Relaxed surfaces of Mn2Ge (P63/mmc)

Miller indices refer to the conventional cell with roughly a = 4.3 Å, c = 5.4 Å. A slab's termination, or an adsorbate's site, needn't be the most stable one. Unless it was free, the lattice is the bulk crystal's, which may come from another functional.

A (11-20) slab (8 Ge and 16 Mn atoms), relaxed in r2SCAN:
24
Lattice="5.3376 0 0 0 7.5362 0 0 0 20.7315" pbc="T T F"
Mn 1.334 2.114 6.919
Ge 4.003 1.773 7.004
Mn 4.003 4.377 6.95
Ge 1.334 4.712 6.964
Mn 2.673 6.976 7.229
Mn 5.333 6.976 7.229
Ge 1.334 0.728 9.225
Mn 0.024 3.199 9.207
Mn 2.644 3.199 9.207
Ge 4.003 5.696 9.243
Mn 4.003 0.691 9.342
Mn 1.334 5.713 9.376
Mn 1.334 1.945 11.368
Mn 4.003 4.461 11.406
Ge 4.003 1.93 11.502
Ge 1.334 4.497 11.519
Mn 0.025 6.968 11.54
Mn 2.644 6.968 11.54
Mn 2.673 3.211 13.515
Mn 5.333 3.211 13.515
Ge 4.003 5.544 13.744
Mn 4.003 0.611 13.795
Ge 1.334 0.946 13.779
Mn 1.334 5.882 13.827

A (11-20) slab with H added as an adsorbate (16 Ge, 1 H and 32 Mn atoms, net moment 0.6 μB), relaxed in r2SCAN with the first 24 atoms held:
49
Lattice="5.3376 7.5362 0 -5.3376 7.5362 0 0 0 20.7315" pbc="T T F"
Mn 1.334 2.114 5.669
Mn -1.334 4.377 5.7
Ge 1.334 4.712 5.714
Mn 1.334 9.65 5.669
Mn -1.334 11.914 5.7
Ge 1.334 12.248 5.714
Ge -1.334 9.31 5.754
Ge 4.003 9.31 5.754
Mn -2.664 6.976 5.979
Mn -0.004 6.976 5.979
Mn 2.673 6.976 5.979
Mn -0.004 14.512 5.979
Mn 0.024 3.199 7.957
Ge -1.334 5.696 7.993
Ge 4.003 5.696 7.993
Ge -4.003 8.264 7.975
Ge 1.334 8.264 7.975
Mn -2.693 10.735 7.957
Mn 0.024 10.735 7.957
Mn 2.644 10.735 7.957
Mn -4.003 5.713 8.126
Mn 1.334 5.713 8.126
Mn -1.334 8.227 8.092
Mn 4.003 8.227 8.092
Mn 1.334 1.948 10.123
Mn -1.327 4.447 10.146
Mn 1.334 9.469 10.121
Mn -1.341 11.984 10.146
Ge 1.334 4.495 10.239
Ge -1.327 1.925 10.261
Mn -2.688 6.945 10.284
Mn 0.023 6.948 10.318
Mn 2.645 6.948 10.318
Ge -1.342 9.461 10.261
Ge 1.334 12.016 10.266
Mn 0.019 14.482 10.284
Mn 0.013 3.218 12.285
Mn -0.013 10.713 12.265
Mn 2.682 10.713 12.265
Mn -2.682 10.754 12.284
Ge -4.003 8.405 12.444
Ge -1.353 5.545 12.464
Mn -1.351 8.139 12.548
Mn 4.019 8.139 12.548
Ge 1.334 8.437 12.502
Ge -1.315 13.081 12.464
Mn -4.003 5.803 12.592
Mn 1.335 5.823 12.63
H 1.334 3.925 13.303

A (11-20) slab with Cl added as an adsorbate (1 Cl, 16 Ge and 32 Mn atoms, net moment 0.3 μB), relaxed in r2SCAN with the first 24 atoms held:
49
Lattice="5.3376 7.5362 0 -5.3376 7.5362 0 0 0 20.7315" pbc="T T F"
Mn 1.334 2.114 5.669
Mn -1.334 4.377 5.7
Ge 1.334 4.712 5.714
Mn 1.334 9.65 5.669
Mn -1.334 11.914 5.7
Ge 1.334 12.248 5.714
Ge -1.334 9.31 5.754
Ge 4.003 9.31 5.754
Mn -2.664 6.976 5.979
Mn -0.004 6.976 5.979
Mn 2.673 6.976 5.979
Mn -0.004 14.512 5.979
Mn 0.024 3.199 7.957
Ge -1.334 5.696 7.993
Ge 4.003 5.696 7.993
Ge -4.003 8.264 7.975
Ge 1.334 8.264 7.975
Mn -2.693 10.735 7.957
Mn 0.024 10.735 7.957
Mn 2.644 10.735 7.957
Mn -4.003 5.713 8.126
Mn 1.334 5.713 8.126
Mn -1.334 8.227 8.092
Mn 4.003 8.227 8.092
Mn 1.329 1.938 10.127
Mn -1.358 4.443 10.134
Mn 1.33 9.524 10.126
Mn -1.321 11.979 10.134
Ge -1.341 1.935 10.248
Ge -1.338 9.471 10.248
Ge 1.33 4.496 10.254
Mn -2.696 6.961 10.313
Mn 0.016 6.963 10.262
Mn 2.646 6.965 10.262
Ge 1.33 12.075 10.311
Mn 0.02 14.497 10.315
Mn -0.009 3.224 12.252
Mn -2.67 10.759 12.252
Mn -0.031 10.766 12.342
Mn 2.69 10.765 12.342
Ge -1.275 5.612 12.393
Ge 3.935 5.612 12.393
Ge 1.328 8.404 12.409
Mn 1.33 5.832 12.548
Mn -1.339 8.187 12.535
Mn 3.994 8.188 12.536
Ge -4.01 8.535 12.575
Mn -4.006 5.975 12.662
Cl 1.33 11.638 14.251

A (11-20) slab (16 Ge and 32 Mn atoms), relaxed in r2SCAN with the first 24 atoms held:
48
Lattice="5.3376 7.5362 0 -5.3376 7.5362 0 0 0 20.7315" pbc="T T F"
Mn 1.334 2.114 5.669
Mn -1.334 4.377 5.7
Ge 1.334 4.712 5.714
Mn 1.334 9.65 5.669
Mn -1.334 11.914 5.7
Ge 1.334 12.248 5.714
Ge -1.334 9.31 5.754
Ge 4.003 9.31 5.754
Mn -2.664 6.976 5.979
Mn -0.004 6.976 5.979
Mn 2.673 6.976 5.979
Mn -0.004 14.512 5.979
Mn 0.024 3.199 7.957
Ge -1.334 5.696 7.993
Ge 4.003 5.696 7.993
Ge -4.003 8.264 7.975
Ge 1.334 8.264 7.975
Mn -2.693 10.735 7.957
Mn 0.024 10.735 7.957
Mn 2.644 10.735 7.957
Mn -4.003 5.713 8.126
Mn 1.334 5.713 8.126
Mn -1.334 8.227 8.092
Mn 4.003 8.227 8.092
Mn 1.335 1.943 10.12
Mn 1.335 9.481 10.12
Mn -1.336 4.458 10.151
Mn -1.331 11.994 10.151
Ge -1.333 1.927 10.253
Ge 1.335 4.497 10.27
Mn -2.693 6.965 10.289
Mn 0.024 6.966 10.29
Mn 2.645 6.966 10.29
Ge -1.334 9.463 10.253
Ge 1.335 12.036 10.273
Mn 0.025 14.502 10.289
Mn -0.005 3.208 12.263
Mn -2.663 10.745 12.263
Mn -0.005 10.745 12.27
Mn 2.675 10.745 12.27
Ge -1.334 5.55 12.483
Mn -1.334 8.155 12.549
Mn 4.004 8.154 12.549
Ge -4.003 8.482 12.535
Ge 1.335 8.482 12.537
Ge -1.333 13.085 12.483
Mn -4.003 5.883 12.579
Mn 1.335 5.883 12.579
